Relaxed structures from a DFT study of Ni on Al's site in YAl3N4 (Cm)

They can include metastable forms and reference structures, such as a clean host or a free molecule. Learned potentials proposed many of the starting structures, and made any amorphous part.

A periodic cell (Al26N36NiY9, charge -1, atomic moments summing to 1.8 μB), relaxed in r2SCAN:
72
Lattice="0 -9.8123 0 9.1326 0 5.0285 -8.6343 -4.9061 5.0669" pbc="T T T"
N 0.157 -8.129 1.288
N 0.147 -4.907 1.317
N 0.156 -1.683 1.288
Al 1.866 -8.137 2.045
Al 1.864 -1.672 2.044
Al 1.854 -4.905 2.059
Al -1.346 -8.153 2.38
Al -1.335 -4.908 2.433
Al -1.346 -1.661 2.381
N -1.263 -9.813 3.25
N 4.686 -8.19 3.427
N -1.223 -6.545 3.419
N 4.696 -4.908 3.436
N -1.224 -3.271 3.419
N 4.687 -1.629 3.427
N 1.344 -8.052 3.866
N 1.261 -4.901 3.93
N 1.342 -1.749 3.867
N -4.553 -9.811 4
N 7.203 -9.81 3.965
N 7.139 -6.569 3.992
N -4.596 -6.529 3.971
N -4.596 -3.282 3.971
N 7.14 -3.243 3.992
Ni 0.47 -9.808 4.182
Al 0.398 -6.534 4.438
Al 0.396 -3.272 4.438
Al -5.462 -11.447 4.506
Al -5.464 -8.177 4.506
Al 6.288 -8.187 4.478
Al -5.5 -4.906 4.48
Al 6.291 -4.906 4.483
Al 6.29 -1.623 4.477
Y 3.187 -11.432 5.049
Y -2.574 -9.818 5.02
Y 3.186 -8.195 5.049
Y 3.181 -4.91 5.026
Y -2.678 -6.544 5.068
Y -8.614 -4.906 5.066
Y -2.679 -3.269 5.067
N -2.558 -11.436 6.407
N 3.353 -9.815 6.427
N -2.558 -8.194 6.405
N 3.358 -6.538 6.379
N -2.56 -4.907 6.416
N 3.358 -3.28 6.378
N -5.786 -11.433 6.507
N -5.787 -8.189 6.508
N 5.999 -8.167 6.487
N 0.103 -6.548 6.536
N -5.82 -4.905 6.494
N 6.022 -4.906 6.505
N 0.103 -3.262 6.537
N 6 -1.645 6.485
N 0.084 -9.812 6.952
Al 5.073 -9.812 7.146
Al 5.059 -6.537 7.123
Al 5.06 -3.275 7.123
Al -0.878 -11.424 7.212
Al -0.877 -8.2 7.211
Al -0.854 -4.906 7.162
Al -4.044 -11.445 7.513
Al -4.043 -8.185 7.511
Al 1.896 -6.55 7.509
Al -4.064 -4.909 7.504
Al 1.896 -3.269 7.509
Al 1.881 -9.816 7.564
N 2.088 -11.476 8.518
N 2.086 -8.156 8.518
N 2.019 -4.91 8.482
Y 0.496 -11.424 10.024
Y 0.497 -8.2 10.025

A periodic cell (Al26N36NiY9, charge +1, atomic moments summing to 1.7 μB), relaxed in r2SCAN:
72
Lattice="0 -9.8123 0 9.1326 0 5.0285 -8.6343 -4.9061 5.0669" pbc="T T T"
N 0.167 -8.159 1.312
N 0.162 -1.652 1.309
N 0.142 -4.906 1.351
Al 1.87 -8.177 2.037
Al 1.864 -1.633 2.036
Al 1.849 -4.905 2.091
Al -1.3 -8.11 2.414
Al -1.349 -4.905 2.445
Al -1.303 -1.7 2.413
N -1.105 -9.813 3.356
N 4.699 -8.169 3.44
N 4.721 -4.907 3.427
N 4.7 -1.645 3.439
N -1.221 -6.53 3.454
N -1.221 -3.28 3.453
N 1.238 -8.157 3.923
N 1.238 -1.652 3.922
N -4.573 -9.812 3.984
N -4.639 -6.537 3.963
N 1.294 -4.904 3.969
N -4.64 -3.275 3.964
Ni 0.392 -9.81 4.449
Al -5.497 -11.441 4.483
Al -5.498 -8.184 4.483
Al 6.32 -8.178 4.465
Al 0.372 -6.508 4.498
Al -5.524 -4.907 4.471
Al 6.327 -4.906 4.459
Al 0.371 -3.302 4.498
Al 6.32 -1.635 4.463
Y 3.174 -11.442 5.029
Y -2.614 -9.815 5.031
Y 3.177 -8.187 5.03
Y 3.239 -4.907 5.043
Y -2.73 -13.085 5.061
Y -2.73 -6.541 5.061
N -2.564 -11.426 6.391
N 3.381 -9.815 6.377
N -2.565 -8.202 6.392
N 3.367 -6.562 6.369
N -2.568 -4.908 6.406
N 3.365 -3.254 6.37
N -5.809 -11.442 6.529
N -5.811 -8.18 6.528
N 6.057 -8.182 6.525
N 0.105 -6.542 6.516
N -5.812 -4.906 6.523
N 6.021 -4.905 6.498
N 0.105 -3.273 6.517
N 6.057 -1.63 6.523
N 0.11 -9.813 6.574
Al 5.075 -9.813 7.124
Al 5.065 -6.546 7.129
Al -0.865 -4.907 7.147
Al 5.063 -3.265 7.128
Al -0.863 -11.468 7.153
Al -0.862 -8.16 7.151
Al -4.046 -11.436 7.511
Al 1.904 -9.815 7.499
Al -4.047 -8.19 7.511
Al 1.896 -6.546 7.496
Al -4.043 -4.907 7.523
Al 1.895 -3.27 7.497
N 2.03 -11.442 8.476
N 2.032 -8.188 8.472
N 2 -4.909 8.472
N -1.426 -11.453 9.015
N -1.425 -8.172 9.015
N -1.438 -4.906 9.01
Y 0.519 -11.431 10.069
Y 0.521 -8.195 10.067
Y 0.493 -4.904 10.077

A periodic cell (Al26N36NiY9, charge +1, atomic moments summing to 3.5 μB), relaxed in r2SCAN:
72
Lattice="0 -9.8123 0 9.1326 0 5.0285 -8.6343 -4.9061 5.0669" pbc="T T T"
Y -0.007 -9.812 0.022
N 0.15 -4.911 1.339
N 0.184 -8.167 1.364
N 0.182 -1.649 1.363
Al 1.923 -8.175 2.015
Al 1.921 -1.637 2.014
Al 1.864 -4.907 2.073
Al -1.331 -8.141 2.437
Al -1.347 -4.907 2.437
Al -1.333 -1.673 2.438
N -1.206 -9.813 3.364
N -1.22 -6.532 3.446
N 4.724 -4.907 3.427
N -1.219 -3.282 3.444
N 4.679 -8.172 3.452
N 4.678 -1.642 3.451
N 1.229 -8.16 3.868
N 1.304 -4.905 3.949
N 1.229 -1.65 3.869
N -4.585 -9.811 3.966
N -4.635 -6.537 3.952
N -4.635 -3.274 3.953
Al -5.489 -11.438 4.474
Ni 0.391 -9.812 4.463
Al -5.491 -8.185 4.473
Al 6.308 -8.177 4.469
Al 0.368 -6.495 4.483
Al -5.516 -4.906 4.458
Al 6.33 -4.907 4.46
Al 0.368 -3.317 4.482
Al 6.307 -1.637 4.468
Y 3.146 -11.436 5.036
Y 3.147 -8.188 5.035
Y 3.239 -4.905 5.04
Y -2.723 -13.079 5.059
Y -2.648 -9.815 5.053
Y -8.615 -8.183 5.057
Y -2.723 -6.547 5.061
N -2.555 -11.447 6.402
N 3.372 -9.812 6.378
N -2.555 -8.181 6.402
N 3.359 -6.562 6.368
N -2.556 -4.907 6.411
N 3.359 -3.25 6.369
N -5.793 -11.441 6.514
N -5.795 -8.183 6.513
N 6.05 -8.177 6.504
N 0.12 -6.541 6.505
N -5.783 -4.907 6.506
N 6.02 -4.905 6.495
N 0.12 -3.271 6.506
N 6.049 -1.635 6.502
N 0.118 -9.813 6.597
Al 5.08 -9.812 7.115
Al 5.066 -6.551 7.117
Al 5.066 -3.26 7.117
Al -0.855 -11.462 7.155
Al -0.855 -8.163 7.154
Al -0.854 -4.907 7.151
Al -4.034 -11.439 7.513
Al 1.896 -9.812 7.519
Al -4.035 -8.187 7.513
Al 1.893 -6.543 7.503
Al -4.026 -4.906 7.529
Al 1.893 -3.269 7.503
N 2.025 -11.445 8.49
N 2.024 -8.178 8.489
N 1.986 -4.906 8.489
N -1.425 -11.458 9.019
N -1.423 -8.167 9.02
N -1.433 -4.906 9.019
Y 0.515 -11.45 10.084

A periodic cell (Al26N36NiY9, charge +3), relaxed in r2SCAN:
72
Lattice="0 -9.8123 0 9.1326 0 5.0285 -8.6343 -4.9061 5.0669" pbc="T T T"
Y -0.032 -0.034 0.049
N 0.176 -8.127 1.236
N 0.15 -4.858 1.282
N 0.358 -1.671 1.5
Al 2.149 -1.616 1.644
Al 1.901 -8.128 1.953
Al 1.857 -4.894 2.031
Al -1.34 -8.09 2.329
Al -1.353 -4.897 2.375
Al -1.252 -1.693 2.46
N -1.308 -9.778 3.211
N 4.681 -8.181 3.426
N -1.193 -6.505 3.378
N 4.72 -4.928 3.392
N -1.181 -3.296 3.501
N 4.505 -1.658 3.495
N 1.39 -8 3.776
N -4.692 -9.839 3.865
N -4.587 -6.527 3.936
N 1.321 -4.907 3.939
N -4.641 -3.3 3.867
N 7.157 -0.057 3.977
Ni 0.328 -9.48 4.102
Al 0.405 -6.555 4.405
Al -5.504 -4.909 4.375
Al 6.309 -4.923 4.435
Al -5.474 -11.55 4.542
Al 6.285 -8.201 4.465
Al -5.422 -8.13 4.49
Al 6.21 -1.666 4.496
Al 0.166 -3.705 4.674
Y 2.764 -11.396 4.995
Y -2.67 -9.826 4.974
Y 3.179 -8.237 5.036
Y -2.661 -6.554 5.018
Y 3.269 -4.919 5.027
Y -2.794 -3.342 5.033
N 0.53 -10.162 5.634
N -2.614 -11.487 6.326
N 3.581 -9.958 6.275
N 3.318 -3.183 6.278
N -2.592 -8.2 6.362
N 6.053 -8.156 6.444
N 3.362 -6.577 6.366
N -2.548 -4.952 6.423
N -5.718 -4.852 6.406
N -5.786 -11.424 6.474
N -5.719 -8.204 6.452
N 0.105 -6.59 6.498
N 6.006 -4.9 6.45
N 0.093 -3.336 6.549
N 6.164 -1.706 6.489
N -0.126 -9.902 6.687
Al 5.284 -9.863 7.011
Al 5.051 -3.238 7.035
Al 5.075 -6.552 7.085
Al -1.02 -11.648 7.203
Al -0.966 -8.078 7.191
Al -0.886 -4.994 7.213
Al -4.06 -11.459 7.497
Al -4.035 -8.197 7.525
Al 1.896 -6.582 7.48
Al -4.026 -4.918 7.543
Al 1.936 -3.307 7.521
Al 2.695 -9.859 7.857
N 2.11 -11.495 8.486
N 2.105 -8.208 8.498
N 1.963 -4.949 8.484
N -1.465 -11.495 9.007
N -1.462 -8.163 9.012
Y 0.521 -11.396 9.985
Y 0.521 -8.125 10.053

A periodic cell (Al26N36NiY9, charge -3), relaxed in r2SCAN:
72
Lattice="0 -9.8123 0 9.1326 0 5.0285 -8.6343 -4.9061 5.0669" pbc="T T T"
Y -0.014 -9.809 0.066
N 0.143 -8.107 1.321
N 0.114 -4.909 1.304
N 0.142 -1.707 1.315
Al 1.857 -8.155 2.1
Al 1.824 -4.906 2.055
Al 1.854 -1.654 2.096
Al -1.432 -8.11 2.308
Al -1.431 -1.702 2.307
Al -1.362 -4.906 2.436
N -1.789 -9.812 2.873
N 4.683 -8.174 3.384
N -1.271 -6.549 3.425
N 4.698 -4.907 3.432
N -1.271 -3.264 3.422
N 4.681 -1.638 3.381
N 1.404 -7.915 3.9
N -4.609 -6.525 3.943
N 1.187 -4.902 3.915
N -4.612 -3.288 3.943
N 1.392 -1.88 3.897
Ni 1.202 -9.803 4.046
N 7.186 -9.814 3.981
N 7.151 -6.565 3.99
N 7.15 -3.249 3.991
N -4.456 -9.811 4.118
Al 6.267 -8.165 4.448
Al 0.372 -6.533 4.445
Al 0.371 -3.273 4.443
Al 6.264 -1.65 4.447
Al -5.429 -11.419 4.511
Al -5.429 -8.206 4.512
Al -5.523 -4.907 4.463
Al 6.29 -4.908 4.481
Y -2.314 -9.817 4.984
Y 3.113 -4.912 4.968
Y -2.721 -13.074 5.069
Y 3.232 -11.38 5.093
Y 3.237 -8.247 5.099
Y -2.72 -6.552 5.072
N -2.538 -11.422 6.39
N -2.539 -8.208 6.391
N 5.941 -8.048 6.374
N 3.308 -6.493 6.366
N -5.806 -4.907 6.423
N -2.57 -4.906 6.411
N 3.305 -3.323 6.361
N 5.943 -1.766 6.373
N -5.796 -11.429 6.501
N -5.797 -8.195 6.502
N 6.006 -4.905 6.496
N 3.512 -9.817 6.564
N 0.079 -6.541 6.573
N 0.08 -3.273 6.57
N 0.093 -9.814 7.062
Al 5.014 -6.51 7.085
Al 5.011 -3.301 7.084
Al -0.866 -11.427 7.232
Al 5.318 -9.814 7.239
Al -0.867 -8.201 7.231
Al -0.878 -4.907 7.184
Al -4.049 -11.427 7.48
Al -4.051 -8.199 7.48
Al 1.881 -6.537 7.514
Al -4.107 -4.905 7.486
Al 1.88 -3.277 7.513
Al 1.936 -9.815 7.562
N 2.11 -11.482 8.527
N 2.109 -8.146 8.527
N 1.968 -4.906 8.515
Y 0.512 -11.431 10.008
Y 0.512 -8.199 10.009

A periodic cell (Al26N36NiY9, charge -2, atomic moments summing to 1 μB), relaxed in r2SCAN:
72
Lattice="0 -9.8123 0 9.1326 0 5.0285 -8.6343 -4.9061 5.0669" pbc="T T T"
Y 0.006 -9.817 0.017
N 0.156 -1.73 1.24
N 0.167 -8.104 1.266
N 0.14 -4.915 1.311
Al 1.874 -8.13 2.035
Al 1.848 -1.693 2.034
Al 1.849 -4.909 2.056
Al -1.344 -8.156 2.359
Al -1.347 -4.915 2.423
Al -1.336 -1.681 2.361
N -1.291 -9.83 3.145
N 4.675 -8.187 3.419
N -1.231 -6.552 3.416
N 4.691 -4.911 3.44
N -1.254 -3.289 3.415
N 4.656 -1.632 3.432
N 1.397 -7.957 3.848
N 1.319 -1.828 3.823
Ni 0.63 -9.714 3.922
N 1.235 -4.903 3.926
N -4.481 -9.813 4.026
N 7.184 -9.816 3.978
N 7.116 -6.581 4.011
N -4.591 -6.526 3.966
N -4.598 -3.285 3.957
N 7.107 -3.234 4.007
Al 0.394 -6.531 4.439
Al 0.376 -3.279 4.416
Al -5.43 -11.433 4.511
Al -5.429 -8.192 4.515
Al 6.268 -8.193 4.485
Al -5.501 -4.906 4.477
Al 6.28 -4.909 4.488
Al 6.254 -1.627 4.496
Y 3.102 -11.393 5.027
Y -2.43 -9.816 5.004
Y 3.155 -4.9 5.009
Y -2.693 -13.079 5.069
Y 3.185 -8.201 5.064
Y -2.679 -6.552 5.068
N -2.55 -11.433 6.404
N -2.558 -8.195 6.405
N 3.352 -6.517 6.377
N -2.568 -4.911 6.418
N 3.342 -3.263 6.354
N -5.773 -11.428 6.492
N 3.379 -9.814 6.46
N -5.778 -8.204 6.497
N 5.987 -8.158 6.472
N -5.814 -4.91 6.47
N 6.008 -4.908 6.499
N 5.995 -1.662 6.475
N 0.1 -6.547 6.564
N 0.098 -3.262 6.568
N 0.074 -9.811 7.132
Al 5.054 -6.537 7.117
Al 5.046 -3.265 7.104
Al -0.886 -11.429 7.241
Al 5.107 -9.823 7.161
Al -0.893 -8.197 7.238
Al -0.867 -4.904 7.179
Al -4.044 -11.436 7.503
Al -4.05 -8.193 7.506
Al 1.905 -6.542 7.521
Al -4.08 -4.913 7.505
Al 1.907 -3.264 7.516
Al 1.902 -9.81 7.586
N 2.122 -11.474 8.527
N 2.125 -8.145 8.526
N 2.011 -4.903 8.495
Y 0.497 -11.408 9.988
Y 0.49 -8.241 9.975

A periodic cell (Al26N36NiY9, atomic moments summing to 2.6 μB), relaxed in r2SCAN:
72
Lattice="0 -9.8123 0 9.1326 0 5.0285 -8.6343 -4.9061 5.0669" pbc="T T T"
N 0.16 -8.163 1.319
N 0.149 -4.906 1.341
N 0.158 -1.648 1.319
Al 1.865 -8.171 2.057
Al 1.856 -4.905 2.079
Al 1.862 -1.641 2.058
Al -1.316 -8.149 2.429
Al -1.336 -4.906 2.447
Al -1.317 -1.662 2.43
N -1.209 -9.812 3.37
N 4.704 -8.176 3.432
N -1.214 -6.537 3.441
N 4.716 -4.907 3.426
N -1.214 -3.275 3.441
N 4.705 -1.638 3.431
N 1.296 -8.124 3.915
N 1.297 -1.685 3.916
N -4.595 -9.812 3.978
N -4.63 -6.538 3.962
N 1.292 -4.904 3.952
N -4.631 -3.274 3.963
Al -5.501 -11.444 4.483
Ni 0.394 -9.809 4.452
Al -5.501 -8.181 4.483
Al 6.316 -8.179 4.464
Al 0.393 -6.525 4.473
Al -5.517 -4.907 4.475
Al 6.321 -4.906 4.459
Al 0.394 -3.285 4.473
Al 6.317 -1.634 4.463
Y 3.194 -11.442 5.037
Y -2.652 -9.813 5.045
Y 3.192 -8.187 5.037
Y 3.221 -4.908 5.035
Y -2.711 -6.542 5.053
Y -2.711 -3.274 5.053
N -2.56 -11.446 6.396
N 3.368 -9.814 6.394
N -2.56 -8.183 6.396
N 3.364 -6.549 6.374
N -2.563 -4.908 6.401
N 3.363 -3.268 6.376
N -5.804 -11.442 6.517
N -5.804 -8.182 6.517
N 6.04 -8.176 6.503
N 0.108 -6.543 6.515
N -5.812 -4.906 6.517
N 6.028 -4.906 6.498
N 0.108 -3.271 6.516
N 6.038 -1.637 6.503
N 0.102 -9.813 6.614
Al 5.074 -9.812 7.126
Al 5.066 -6.545 7.121
Al -0.859 -4.907 7.144
Al 5.065 -3.268 7.122
Al -0.862 -11.454 7.155
Al -0.861 -8.172 7.155
Al -4.042 -11.443 7.507
Al 1.886 -9.813 7.506
Al -4.043 -8.182 7.507
Al 1.892 -6.545 7.495
Al -4.043 -4.907 7.512
Al 1.89 -3.27 7.496
N 2.025 -11.45 8.484
N 2.026 -8.178 8.483
N 2.004 -4.908 8.477
N -1.433 -11.454 9.02
N -1.432 -8.171 9.021
N -1.43 -4.906 9.011
Y 0.511 -11.439 10.075
Y 0.513 -8.185 10.076
Y 0.501 -4.906 10.087

A periodic cell (Al26N36NiY9, charge +2, atomic moments summing to 0.8 μB), relaxed in r2SCAN:
72
Lattice="0 -9.8123 0 9.1326 0 5.0285 -8.6343 -4.9061 5.0669" pbc="T T T"
N 0.097 -4.934 1.31
N 0.126 -1.721 1.256
N 0.093 -8.199 1.385
Al 1.857 -1.67 1.916
Al 1.85 -8.16 2.085
Al 1.816 -4.907 2.068
Al -1.439 -7.788 2.203
Al -1.402 -4.916 2.403
Al -1.292 -1.945 2.355
N 4.707 -8.134 3.368
N 4.712 -4.916 3.424
N -1.252 -6.5 3.465
N -1.291 -3.4 3.488
N 4.616 -1.648 3.474
N 0.988 -1.75 3.795
N 1.336 -8.036 3.933
N 1.277 -4.901 3.95
N -0.065 -10.712 3.971
N -4.443 -9.794 4
N 7.161 -9.807 3.958
N -4.643 -6.498 3.98
N -4.655 -3.268 3.954
N 7.142 -3.23 3.967
Al 6.309 -8.157 4.393
Al -5.441 -11.404 4.489
Al -5.436 -8.185 4.493
Al 0.381 -6.501 4.487
Al -5.548 -4.883 4.475
Al 6.303 -4.905 4.462
Al 0.282 -3.433 4.539
Al 6.26 -1.619 4.482
Y -2.33 -9.822 4.9
Ni 0.477 -9.336 4.941
Y 2.967 -11.375 4.973
Y 3.274 -8.133 5.037
Y 3.223 -4.862 5.021
Y 9.082 -0.019 5.02
Y -2.784 -13.082 5.105
Y -2.745 -6.54 5.084
N -2.551 -11.337 6.339
N -2.585 -8.264 6.34
N 3.35 -3.166 6.318
N 3.403 -9.818 6.357
N 3.335 -6.491 6.374
N -2.592 -4.918 6.43
N -5.841 -11.436 6.492
N -5.821 -8.191 6.52
N 5.995 -8.135 6.503
N 0.074 -6.531 6.533
N -5.862 -4.907 6.528
N 5.985 -4.884 6.484
N 0.084 -3.257 6.522
N 6.107 -11.42 6.596
N 0.111 -9.771 6.796
Al 5.072 -9.818 7.138
Al 5.027 -3.235 7.13
Al -0.871 -11.425 7.179
Al -0.927 -8.146 7.188
Al 4.997 -6.47 7.154
Al -0.888 -4.908 7.165
Al -4.057 -11.387 7.453
Al 1.952 -9.782 7.531
Al -4.05 -8.215 7.497
Al 1.878 -6.52 7.499
Al -4.079 -4.911 7.53
Al 1.915 -3.236 7.497
N 2.099 -11.411 8.476
N 2.105 -8.157 8.482
N 1.969 -4.868 8.485
N -1.403 -11.449 9.04
Y 0.596 -11.469 10.033
Y 0.509 -8.252 9.968

A periodic cell (Al26N36NiY9, charge +2, atomic moments summing to 2.6 μB), relaxed in r2SCAN:
72
Lattice="0 -9.8123 0 9.1326 0 5.0285 -8.6343 -4.9061 5.0669" pbc="T T T"
Y -0.017 -9.811 0.025
N 0.142 -4.915 1.343
N 0.189 -8.167 1.377
N 0.186 -1.652 1.371
Al 1.933 -8.18 2.007
Al 1.929 -1.634 2.004
Al 1.857 -4.908 2.081
Al -1.335 -8.112 2.423
Al -1.361 -4.909 2.435
Al -1.335 -1.704 2.422
N -1.143 -9.816 3.344
N 4.737 -4.907 3.416
N 4.676 -8.166 3.455
N -1.231 -6.529 3.453
N -1.231 -3.288 3.451
N 4.678 -1.647 3.455
N 1.192 -8.176 3.876
N 1.191 -1.633 3.876
N -4.557 -9.81 3.98
N -4.641 -6.534 3.951
N 1.306 -4.906 3.96
N -4.642 -3.274 3.951
Al -5.486 -11.435 4.47
Ni 0.383 -9.814 4.461
Al -5.488 -8.187 4.469
Al 6.313 -8.176 4.469
Al 0.352 -6.483 4.498
Al -5.523 -4.905 4.455
Al 6.342 -4.906 4.458
Al 0.352 -3.332 4.495
Al 6.313 -1.637 4.47
Y 3.134 -11.433 5.034
Y -2.596 -9.809 5.046
Y 3.136 -8.192 5.037
Y 3.257 -4.906 5.04
Y -2.741 -13.085 5.063
Y -8.604 -11.455 5.054
Y -8.601 -8.186 5.058
Y -2.741 -6.538 5.064
N -2.557 -11.429 6.4
N 3.392 -9.814 6.376
N -2.559 -8.192 6.404
N 3.355 -6.565 6.365
N -2.562 -4.905 6.412
N 3.354 -3.247 6.364
N -5.797 -11.44 6.519
N -5.799 -8.184 6.518
N 6.053 -8.175 6.513
N 0.113 -6.541 6.507
N -5.784 -4.908 6.51
N 6.016 -4.905 6.488
N 0.114 -3.271 6.505
N 6.057 -1.638 6.513
N 0.124 -9.813 6.554
Al 5.091 -9.812 7.12
Al 5.061 -6.545 7.12
Al 5.059 -3.264 7.118
Al -0.852 -11.477 7.157
Al -0.851 -8.149 7.156
Al -0.858 -4.905 7.153
Al -4.043 -11.438 7.514
Al 1.913 -9.813 7.51
Al -4.045 -8.188 7.516
Al 1.891 -6.541 7.504
Al -4.029 -4.905 7.536
Al 1.891 -3.271 7.503
N 2.027 -11.437 8.48
N 2.027 -8.187 8.479
N 1.977 -4.906 8.491
N -1.413 -11.457 9.017
N -1.409 -8.165 9.02
N -1.436 -4.905 9.018

A periodic cell (Al26N36NiY9, charge +2, atomic moments summing to 4.3 μB), relaxed in r2SCAN:
72
Lattice="0 -9.8123 0 9.1326 0 5.0285 -8.6343 -4.9061 5.0669" pbc="T T T"
Y -0.002 -9.81 0.026
N 0.143 -4.913 1.341
N 0.176 -8.163 1.375
N 0.176 -1.646 1.379
Al 1.923 -8.175 2.014
Al 1.924 -1.639 2.017
Al 1.858 -4.908 2.081
Al -1.354 -8.129 2.42
Al -1.359 -4.91 2.428
Al -1.357 -1.685 2.422
N -1.206 -9.815 3.329
N 4.683 -8.17 3.448
N -1.214 -6.533 3.441
N 4.742 -4.908 3.404
N -1.216 -3.285 3.439
N 4.68 -1.645 3.444
N 1.226 -8.17 3.883
N 1.226 -1.643 3.882
N -4.56 -9.811 3.982
N -4.63 -6.536 3.956
N 1.314 -4.906 3.962
N -4.631 -3.275 3.957
Ni 0.412 -9.808 4.444
Al -5.478 -11.435 4.475
Al -5.484 -8.187 4.47
Al 6.315 -8.175 4.47
Al 0.367 -6.487 4.498
Al -5.515 -4.907 4.457
Al 6.347 -4.906 4.459
Al 0.368 -3.326 4.496
Al 6.314 -1.639 4.468
Y 3.159 -11.436 5.04
Y 3.156 -8.186 5.039
Y 3.269 -4.908 5.038
Y -2.718 -13.081 5.06
Y -8.598 -11.453 5.054
Y -2.599 -9.809 5.056
Y -8.601 -8.178 5.061
Y -2.718 -6.541 5.06
N -2.562 -11.442 6.405
N 3.372 -9.81 6.382
N -2.563 -8.179 6.407
N 3.348 -6.556 6.371
N -2.564 -4.905 6.411
N 3.348 -3.257 6.37
N -5.804 -11.442 6.515
N -5.807 -8.185 6.514
N 6.036 -8.173 6.501
N 0.106 -6.542 6.507
N -5.796 -4.906 6.509
N 6.012 -4.906 6.49
N 0.107 -3.273 6.508
N 6.033 -1.641 6.499
N 0.103 -9.814 6.572
Al 5.082 -9.811 7.123
Al 5.058 -6.548 7.12
Al 5.057 -3.264 7.12
Al -0.853 -11.468 7.161
Al -0.855 -8.157 7.164
Al -0.86 -4.907 7.16
Al -4.05 -11.447 7.506
Al 1.893 -9.809 7.513
Al -4.052 -8.182 7.504
Al 1.881 -6.542 7.502
Al -4.035 -4.906 7.529
Al 1.881 -3.275 7.499
N 2.03 -11.443 8.476
N 2.025 -8.181 8.482
N 1.981 -4.908 8.489
N -1.408 -11.457 9.021
N -1.41 -8.167 9.025
N -1.428 -4.906 9.026

A periodic cell (Al26N36NiY9, charge +5), relaxed in r2SCAN:
72
Lattice="0 -9.8123 0 9.1326 0 5.0285 -8.6343 -4.9061 5.0669" pbc="T T T"
Y 0.031 -3.169 0.019
Y -0.023 -9.82 0.087
N 0.205 -8.094 1.27
N 0.152 -4.823 1.309
N 0.391 -1.603 1.628
Al 2.199 -1.597 1.683
Al 1.968 -8.119 1.896
Al 1.865 -4.883 2.041
Al -1.34 -8.068 2.337
Al -1.366 -4.899 2.387
Al -1.283 -1.712 2.48
N -1.285 -9.77 3.227
N 4.698 -8.172 3.419
N -1.188 -6.507 3.395
N 4.741 -4.926 3.397
N -1.208 -3.302 3.521
N 4.541 -1.662 3.485
N 1.301 -8.053 3.716
N -4.711 -9.828 3.831
Ni 0.441 -9.578 3.935
N -4.594 -6.531 3.925
N -4.654 -3.297 3.859
N 7.184 -6.599 3.965
N 1.337 -4.926 3.953
N 7.193 -3.252 3.973
N 7.179 -0.054 3.988
Al 0.391 -6.535 4.439
Al -5.506 -4.914 4.359
Al -5.48 -11.542 4.512
Al 6.294 -8.209 4.49
Al -5.443 -8.123 4.482
Al 6.327 -4.923 4.454
Al 6.227 -1.655 4.51
Al 0.165 -3.715 4.674
Y 2.829 -11.451 4.96
Y -2.721 -9.83 4.958
Y 3.167 -8.217 4.997
Y -2.682 -6.544 5.019
Y 3.293 -4.927 5.036
Y -2.824 -3.342 5.048
N 0.307 -10.227 5.536
N 3.517 -9.926 6.23
N -2.589 -11.462 6.331
N 3.332 -3.187 6.281
N -2.567 -8.222 6.357
N 3.354 -6.603 6.357
N -2.514 -4.951 6.428
N -5.681 -4.833 6.396
N -5.762 -11.405 6.46
N -5.707 -8.2 6.45
N 6.055 -8.17 6.464
N 0.117 -6.606 6.493
N 6.004 -4.904 6.457
N 6.158 -1.692 6.505
N -0.182 -9.938 6.585
N 0.104 -3.349 6.555
Al 5.231 -9.859 6.983
Al 5.057 -3.248 7.045
Al 5.067 -6.555 7.085
Al -1.054 -11.771 7.249
Al -0.992 -7.995 7.236
Al -0.855 -5 7.223
Al -4.047 -11.442 7.501
Al -4.022 -8.208 7.525
Al 1.896 -6.591 7.486
Al -3.991 -4.913 7.543
Al 1.937 -3.308 7.519
Al 2.685 -9.845 7.851
N 2.085 -11.486 8.463
N 2.057 -8.214 8.513
N 1.948 -4.953 8.491
Y 0.536 -11.354 9.997

A periodic cell (Al26N36NiY9, charge +4, atomic moments summing to 0.9 μB), relaxed in r2SCAN:
72
Lattice="0 -9.8123 0 9.1326 0 5.0285 -8.6343 -4.9061 5.0669" pbc="T T T"
Y -0.027 -9.835 0.065
N 0.192 -8.119 1.257
N 0.154 -4.843 1.296
N 0.373 -1.637 1.562
Al 2.172 -1.604 1.664
Al 1.937 -8.12 1.923
Al 1.864 -4.888 2.032
Al -1.344 -8.092 2.336
Al -1.355 -4.901 2.383
Al -1.272 -1.693 2.471
N -1.32 -9.776 3.232
N 4.701 -8.173 3.412
N -1.183 -6.512 3.386
N 4.733 -4.926 3.394
N -1.193 -3.298 3.506
N 4.53 -1.656 3.483
N -4.716 -9.829 3.838
N 1.361 -8.026 3.756
N -4.589 -6.526 3.925
N 1.334 -4.916 3.943
N -4.653 -3.295 3.856
Ni 0.399 -9.525 3.997
N 7.18 -3.25 3.958
N 7.17 -0.052 3.975
Al 0.404 -6.543 4.427
Al -5.506 -4.91 4.362
Al 6.32 -4.92 4.445
Al -5.483 -11.545 4.523
Al 6.294 -8.203 4.475
Al -5.441 -8.119 4.48
Al 6.218 -1.656 4.502
Al 0.169 -3.707 4.668
Y 2.811 -11.423 4.963
Y -2.73 -9.826 4.961
Y 3.198 -8.212 5.014
Y -2.671 -6.544 5.012
Y 3.282 -4.918 5.027
Y -2.811 -3.34 5.03
Y -8.611 -8.103 5.06
N 0.378 -10.189 5.581
N 3.535 -9.938 6.243
N -2.594 -11.471 6.319
N 3.325 -3.179 6.272
N -5.709 -8.202 6.447
N -2.575 -8.208 6.354
N 6.049 -8.159 6.447
N 3.361 -6.579 6.36
N -2.525 -4.946 6.416
N -5.696 -4.838 6.398
N -5.771 -11.413 6.464
N 0.112 -6.596 6.493
N 6.009 -4.896 6.454
N 0.103 -3.339 6.55
N 6.155 -1.695 6.491
N -0.15 -9.911 6.63
Al 5.252 -9.858 6.989
Al 5.053 -3.239 7.034
Al 5.073 -6.547 7.079
Al -1.047 -11.731 7.228
Al -0.989 -8.014 7.219
Al -0.867 -4.994 7.212
Al -4.044 -11.446 7.493
Al -4.023 -8.203 7.521
Al 1.898 -6.582 7.478
Al -4.003 -4.911 7.534
Al 1.941 -3.3 7.516
Al 2.688 -9.849 7.852
N 2.087 -11.486 8.473
N 2.07 -8.207 8.5
N 1.956 -4.946 8.481
N -1.455 -11.496 9.018
Y 0.528 -11.382 9.999
